Relaxed structures from a DFT study of the aqueous cleavage of the V-O bond of VO(OH)2-OVO(OH)2 (a cluster model of V2O5) by H2O2 (keeping its O-O bond); 3 further explicit waters

They can include metastable forms and fragments. Learned potentials proposed many of the starting structures.

The reactants' complex (12 H, 12 O and 2 V atoms, singlet), relaxed in B3LYP-D4 in a continuum of water:
26
pbc="F F F"
O -0.782 2.66 0.493
V 0.036 2.169 -0.772
O -0.9 0.897 -1.588
O 0.323 3.508 -1.905
O 1.564 1.502 -0.254
V 2.354 0.585 1.12
O 2.959 -0.832 0.531
O 3.535 1.473 1.763
O 1.075 0.183 2.346
O -2.62 -0.498 -0.101
O -3.335 0.371 0.793
O 1.083 -2.359 -0.385
O -0.693 -1.606 1.373
O 0.458 -1.254 -2.577
H -1.625 0.439 -1.073
H -0.025 4.399 -1.73
H 1.879 -1.81 -0.054
H 0.955 0.755 3.122
H -0.152 -1.772 -3.126
H -4.149 -0.135 0.969
H 0.804 -1.947 -1.299
H 0.342 -2.156 0.279
H -0.133 -0.939 1.853
H -0.969 -2.26 2.035
H -0.043 -0.443 -2.312
H -1.941 -0.928 0.497

The products' complex (12 H, 12 O and 2 V atoms, singlet), relaxed in B3LYP-D4 in a continuum of water:
26
pbc="F F F"
O 3.946 1.032 0.176
V 2.423 0.589 -0.072
O 1.747 -0.011 1.323
O 2.315 -0.695 -1.357
O 1.41 2.019 -0.579
V -1.937 0.191 -0.254
O -1.509 0.715 -1.679
O -2.015 -1.785 -0.914
O -0.953 1.791 0.61
O -3.369 1.133 0.382
O -3.744 -0.1 -0.196
O 0.169 1.597 3.035
O 0.236 -2.327 -2.084
O -0.675 -0.776 0.955
H 0.973 -1.734 -1.79
H 3.07 -0.823 -1.956
H -1.152 -2.031 -1.395
H -0.094 1.973 0.134
H -2.743 -1.959 -1.533
H -0.702 1.712 1.573
H -0.26 1.034 3.698
H 0.874 1.035 2.646
H 0.543 -3.228 -1.9
H 1.825 2.861 -0.823
H 0.289 -0.468 1.111
H -0.667 -1.745 0.887

An intermediate (12 H, 12 O and 2 V atoms, singlet), relaxed in B3LYP-D4 in a continuum of water:
26
pbc="F F F"
O -2.167 2.479 -0.829
V -1.085 1.407 -0.387
O -0.545 1.727 1.298
O -1.799 -0.203 -0.455
O 0.286 1.504 -1.456
V 1.92 0.662 -1.698
O 2.527 1.143 -3.088
O 2.901 1.406 -0.401
O -0.639 -2.346 0.787
O 2.452 -1.12 -1.358
O 1.117 -1.001 -1.909
O 1.85 0.654 2.048
O -4.264 -0.637 -1.259
O 1.812 -1.728 1.058
H -4.287 -0.875 -2.2
H -2.747 -0.354 -0.767
H 2.698 1.136 0.527
H -1.092 -2.467 1.636
H 1.831 -0.83 1.538
H -1.087 -1.578 0.353
H -0.92 2.468 1.803
H 0.967 1.076 1.909
H 2.118 0.84 2.961
H -4.805 0.167 -1.195
H 0.814 -1.998 0.974
H 2.143 -1.531 0.108

An intermediate (12 H, 12 O and 2 V atoms, singlet), relaxed in B3LYP-D4 in a continuum of water:
26
pbc="F F F"
O 1.329 1.653 0.366
V -0.285 1.405 1.137
O -0.275 1.972 2.618
O -1.52 2.281 0.183
O -0.664 -0.269 1.144
V -0.47 -1.925 0.198
O -1.238 -3.258 0.665
O 1.196 -2.219 1.342
O 0.321 -2.131 -1.202
O -2.114 -1.195 -0.865
O -3.218 -0.788 -0.052
O 3.035 -0.57 0.584
O 1.093 0.442 -2.241
O -1.6 0.848 -2.212
H 2.503 0.253 0.496
H -2.006 3.038 0.552
H 1.044 -2.125 2.298
H 0.983 -0.481 -1.93
H -1.904 -0.347 -1.471
H -2.792 -0.23 0.631
H 3.711 -0.369 1.249
H 1.961 -1.594 1.101
H 1.907 2.368 0.686
H 1.312 0.939 -1.428
H -0.616 0.771 -2.337
H -1.695 1.532 -1.514

An intermediate (12 H, 12 O and 2 V atoms, singlet), relaxed in B3LYP-D4 in a continuum of water:
26
pbc="F F F"
O -1.807 1.554 1.421
V -0.412 1.016 1.967
O -0.31 -0.728 1.639
O -0.255 1.304 3.709
O 0.878 1.817 1.12
V 2.044 1.862 -0.288
O 2.915 3.216 -0.239
O 3.035 0.539 -0.246
O -2.029 0.834 -1.33
O 0.555 0.616 -2.042
O 1.13 1.929 -1.875
O 0.563 -2.674 -1.417
O -1.769 -1.699 -0.346
O 1.886 -1.631 0.483
H -2.579 -2.212 -0.204
H -0.972 1.719 4.22
H 2.383 -0.791 0.159
H -2.118 1.299 -0.474
H 1.122 -1.292 1.043
H -0.402 0.762 -1.799
H -0.946 -1.137 0.973
H -0.344 -2.389 -1.141
H 0.725 -2.227 -2.263
H -2.038 -0.864 -0.798
H -2.672 1.241 -1.932
H 1.421 -2.066 -0.34

An intermediate (12 H, 12 O and 2 V atoms, singlet), relaxed in B3LYP-D4 in a continuum of water:
26
pbc="F F F"
O -1.254 0.216 -3.403
V -1.105 0.023 -1.813
O -2.382 0.68 -1.051
O -0.973 -1.75 -1.365
O 0.44 0.891 -1.162
V 2.298 0.369 -1.359
O 3.061 1.756 -1.337
O 2.487 -0.534 0.201
O 0.468 -2.114 0.767
O 3.103 -0.691 -2.594
O 1.788 -0.289 -3.023
O -2.102 1.009 1.661
O 0.14 2.364 0.904
O -0.808 -1.122 2.697
H -0.048 3.289 0.68
H -0.724 -2.375 -2.067
H 2.926 -0.104 0.956
H -0.112 -2.022 -0.063
H -1.35 -0.36 2.36
H 1.278 -1.532 0.609
H -2.348 0.848 0.718
H -2.887 1.386 2.088
H -0.693 2.011 1.303
H 0.309 1.518 -0.35
H -1.441 -1.756 3.068
H -0.069 -1.71 1.572
